Relaxed crystal structures

Mg3ZnO4 (I-43m), relaxed in HSE06:
{"group": "I-43m", "cell": {"a": 8.442}, "sites": [["Zn", "8c", 0.1255, 0.1255, 0.1255], ["Mg", "24g", 0.3751, 0.3751, 0.1251], ["O", "8c", 0.3725, 0.3725, 0.3725], ["O", "24g", 0.125, 0.125, 0.3778]]}

La2ZnHfO6 (P21/c), relaxed in HSE06:
{"group": "P2_1/n", "cell": {"a": 5.651, "b": 5.807, "c": 8.095, "beta": 90.45}, "sites": [["La", "4e", 0.9865, 0.0488, 0.2517], ["Zn", "2b", 0.5, 0, 0], ["Hf", "2c", 0, 0.5, 0], ["O", "4e", 0.1021, 0.4642, 0.2456], ["O", "4e", 0.7061, 0.3011, 0.0517], ["O", "4e", 0.6985, 0.2917, 0.4437]]}

BaLaZnTaO6 (Pc), relaxed in HSE06:
{"group": "Pn", "cell": {"a": 5.715, "b": 5.77, "c": 8.056, "beta": 89.96}, "sites": [["La", "2a", 0.996, 0.7923, 0.25], ["Ba", "2a", 0.0089, 0.7395, 0.7479], ["Zn", "2a", 0.5056, 0.7431, -0.0021], ["Ta", "2a", 0.0076, 0.2556, -0.0032], ["O", "2a", 0.0527, 0.2243, 0.2376], ["O", "2a", 0.918, 0.2596, 0.7561], ["O", "2a", 0.7569, 0.0205, 0.0226], ["O", "2a", 0.2854, 0.455, 0.9534], ["O", "2a", 0.7406, -0.0003, 0.4634], ["O", "2a", 0.3099, 0.4704, 0.5405]]}

BaLaZnTaO6 (P21), relaxed in HSE06:
{"group": "P2_1", "cell": {"a": 5.698, "b": 5.717, "c": 8.16, "beta": 89.9}, "sites": [["La", "2a", 0.7486, 0.035, 0.0009], ["Ba", "2a", 0.7562, 0.987, 0.5002], ["Zn", "2a", 0.2487, 0.0044, 0.7544], ["Ta", "2a", 0.7553, 0.5002, 0.7535], ["O", "2a", 0.8265, 0.4765, 0.9949], ["O", "2a", 0.7074, 0.5019, 0.5164], ["O", "2a", 0.4831, 0.2831, 0.8014], ["O", "2a", 0.0232, 0.7097, 0.7394], ["O", "2a", 0.4642, 0.2644, 0.1983], ["O", "2a", 0.0405, 0.7226, 0.2629]]}

ZnBeSiO4 (R3), relaxed in HSE06:
{"group": "R3", "cell": {"a": 13.189, "c": 8.758}, "sites": [["Be", "9b", 0.0079, 0.2047, 0.072], ["Be", "9b", 0.9801, 0.7862, 0.5703], ["Zn", "9b", 0.0156, 0.2082, 0.4071], ["Zn", "9b", 0.9789, 0.7878, 0.8995], ["Si", "9b", 0.205, 0.1984, 0.2375], ["Si", "9b", 0.7844, 0.8049, 0.739], ["O", "9b", 0.0889, 0.2097, 0.2136], ["O", "9b", 0.8953, 0.7832, 0.7113], ["O", "9b", 0.3172, 0.3306, 0.2382], ["O", "9b", 0.6633, 0.679, 0.7374], ["O", "9b", 0.1966, 0.1347, 0.4011], ["O", "9b", 0.7832, 0.8857, 0.5983], ["O", "9b", 0.2132, 0.1225, 0.0968], ["O", "9b", 0.8024, 0.8674, 0.9053]]}
